Relaxed surfaces of CdCuSb (F-43m)

Miller indices refer to the conventional cell with roughly a = 6.3 Å. A slab's termination, or an adsorbate's site, needn't be the most stable one. Unless it was free, the lattice is the bulk crystal's, which may come from another functional.

A (210) slab (20 Cd, 20 Cu and 20 Sb atoms), relaxed in r2SCAN with the first 26 atoms held:
60
Lattice="7.7287 0 0 -2.5762 11.5213 0 0 0 28.4906" pbc="T T F"
Cu 0 1.728 11.423
Cu 2.576 7.489 11.423
Cd 5.152 1.152 12.129
Sb 6.441 4.032 12.129
Cd 0 6.913 12.129
Sb 1.288 9.793 12.129
Cu 3.864 3.456 12.834
Cu -1.288 9.217 12.834
Sb 0 0 13.54
Cd 1.288 2.88 13.54
Sb 2.576 5.761 13.54
Cd 3.864 8.641 13.54
Cu 0 5.185 14.245
Cu 2.576 10.945 14.245
Sb 3.864 1.728 14.951
Cd 5.152 4.609 14.951
Sb -1.288 7.489 14.951
Cd 0 10.369 14.951
Cu 1.288 1.152 15.656
Cu 3.864 6.913 15.656
Cd 6.441 0.576 16.362
Sb 0 3.456 16.362
Cd 1.288 6.337 16.362
Sb 2.576 9.217 16.362
Cu 5.152 2.88 17.067
Cu 0 8.641 17.067
Cd 1.947 1.689 7.619
Sb 5.081 4.704 7.928
Sb -0.184 10.387 7.934
Cd -1.253 7.59 8.151
Cu 2.561 4.042 8.744
Cu 4.394 2.302 8.795
Cd -0.157 3.401 8.779
Cu 5.084 9.871 8.893
Cd 2.394 9.195 9.11
Sb 6.385 0.622 9.247
Sb 1.327 6.35 9.249
Cu 3.864 0.102 9.992
Cu -1.207 5.693 10.046
Cd 3.94 5.233 10.691
Sb 2.541 2.336 10.831
Sb 5.08 8.077 10.803
Cd -1.194 11.002 10.768
Sb 3.95 5.13 17.702
Cd 5.113 8.198 17.743
Sb -1.282 10.943 17.67
Cd 2.593 2.33 17.779
Cu 1.332 4.603 18.388
Cu 3.827 10.434 18.513
Sb 0.069 6.929 19.217
Sb 5.143 1.131 19.273
Cd 6.527 3.865 19.354
Cu 5.278 6.348 19.601
Cu 0.017 0.743 19.69
Cd 1.376 9.67 19.686
Cu 2.559 0.569 19.77
Cd 2.653 5.867 20.363
Sb 1.346 2.887 20.509
Sb 4.03 8.513 20.588
Cd -1.316 10.083 20.905

A (210) slab (10 Cd, 10 Cu and 10 Sb atoms), relaxed in r2SCAN with the first 12 atoms held:
30
Lattice="6.3105 0 0 -3.1552 7.0553 0 0 0 27.7851" pbc="T T F"
Cu -1.578 3.528 11.423
Cd 0 1.411 12.129
Sb 3.155 1.411 12.129
Cu 1.578 6.35 12.834
Sb 0 4.233 13.54
Cd 3.155 4.233 13.54
Cu 1.578 2.117 14.245
Sb 0 0 14.951
Cd 3.155 0 14.951
Cu -1.578 4.939 15.656
Cd 0 2.822 16.362
Sb 3.155 2.822 16.362
Cu 4.736 1.537 7.825
Sb -0.131 6.805 7.831
Cd 3.319 6.638 7.852
Cu 1.441 4.949 8.781
Sb 0.032 2.79 9.259
Cd 3.05 2.844 9.251
Cu 1.548 0.691 10.075
Sb 3.141 5.599 10.749
Cd -0.087 5.698 10.766
Cu 4.734 0.766 17.106
Cd 3.047 5.591 17.731
Sb 0.011 5.732 17.723
Cu 1.541 3.503 18.415
Sb 0.013 1.414 19.262
Cd 3.27 1.576 19.442
Cu -1.669 6.366 19.648
Cd -0.269 4.167 20.366
Sb 3.036 4.361 20.545

A (100) slab (10 Cd, 10 Cu and 10 Sb atoms), relaxed in r2SCAN:
30
Lattice="6.3105 0 0 0 6.3105 0 0 0 30.1562" pbc="T T F"
Cu 1.578 4.733 8.022
Sb 3.231 0.075 8.759
Cd 6.142 0.168 8.792
Cd 3.324 2.987 8.792
Sb 6.235 3.08 8.759
Cu 1.578 1.578 10.411
Cu 4.733 4.733 10.413
Cd 0.017 3.171 11.891
Cd 3.138 6.295 11.891
Sb 6.309 0.001 11.987
Sb 3.156 3.154 11.987
Cu 4.733 1.578 13.502
Cu 1.578 4.733 13.526
Sb 3.155 0 15.078
Cd 6.3 0 15.078
Sb 0 3.155 15.078
Cd 3.166 3.155 15.078
Cu 1.578 1.578 16.63
Cu 4.733 4.733 16.654
Sb 3.156 3.157 18.17
Sb 6.309 6.309 18.17
Cd 3.138 0.016 18.265
Cd 0.017 3.14 18.265
Cu 4.733 1.578 19.743
Cu 1.578 4.733 19.745
Sb 6.235 3.231 21.397
Cd 3.324 3.324 21.364
Cd 6.142 6.142 21.364
Sb 3.231 6.235 21.397
Cu 1.578 1.578 22.134

A (110) slab (7 Cd, 7 Cu and 7 Sb atoms), relaxed in r2SCAN:
21
Lattice="4.4622 0 0 0 6.3105 0 0 0 27.7665" pbc="T T F"
Sb 0 3.176 7.11
Cd 0 0.013 7.201
Cu 2.231 1.706 7.352
Cd 2.231 3.218 9.434
Sb 2.231 6.276 9.375
Cu 0 4.684 9.456
Cu 2.231 1.56 11.63
Cd 0 6.282 11.646
Sb 0 3.12 11.666
Cd 2.231 3.116 13.883
Cu 0 4.69 13.883
Sb 2.231 6.272 13.883
Cu 2.231 1.56 16.136
Sb 0 3.12 16.101
Cd 0 6.282 16.12
Cd 2.231 3.218 18.333
Cu 0 4.684 18.311
Sb 2.231 6.276 18.391
Cu 2.231 1.706 20.415
Cd 0 0.013 20.566
Sb 0 3.176 20.657

A (311) slab (16 Cd, 16 Cu and 16 Sb atoms), relaxed in r2SCAN with the first 22 atoms held:
48
Lattice="7.7287 0 0 2.5762 8.5444 0 0 0 29.6014" pbc="T T F"
Sb 6.441 0.388 11.471
Sb 7.729 4.661 11.471
Cd 1.288 1.942 12.422
Cd 2.576 6.214 12.422
Cu 6.441 2.719 12.898
Cu 7.729 6.991 12.898
Sb 3.864 3.495 13.374
Sb 5.152 7.768 13.374
Cd 5.152 0.777 14.325
Cd 6.441 5.049 14.325
Cu 2.576 1.554 14.801
Cu 3.864 5.826 14.801
Sb 7.729 2.33 15.276
Sb 9.017 6.603 15.276
Cd 2.576 3.884 16.228
Cd 3.864 8.156 16.228
Cu 6.441 0.388 16.703
Cu 7.729 4.661 16.703
Sb 3.864 1.165 17.179
Sb 5.152 5.437 17.179
Cd 6.441 2.719 18.13
Cd 7.729 6.991 18.13
Sb 6.153 2.82 7.61
Sb 7.457 7.071 7.639
Cu 0.69 2.11 8.232
Cd 8.945 4.717 8.586
Cd 10.021 8.173 8.582
Cu 5.098 0.795 9.031
Cu 6.328 5.092 9.034
Sb 2.623 1.532 9.642
Sb 3.839 5.835 9.55
Cd 5.206 3.092 10.438
Cd 6.453 7.376 10.458
Cu 2.569 3.899 10.97
Cu 3.831 8.15 10.984
Cu 5.224 7.738 18.632
Cu 3.917 3.464 18.68
Sb 1.354 4.266 18.894
Sb 2.701 8.518 19.124
Cd 2.76 1.406 20.347
Cd 3.858 5.853 20.277
Cu 7.914 2.351 20.382
Cu 9.015 6.534 20.398
Cu 7.429 4.722 20.995
Sb 5.262 3.293 21.099
Sb 6.45 7.146 21.088
Cd 5.94 0.554 21.324
Cd 2.077 3.858 21.968
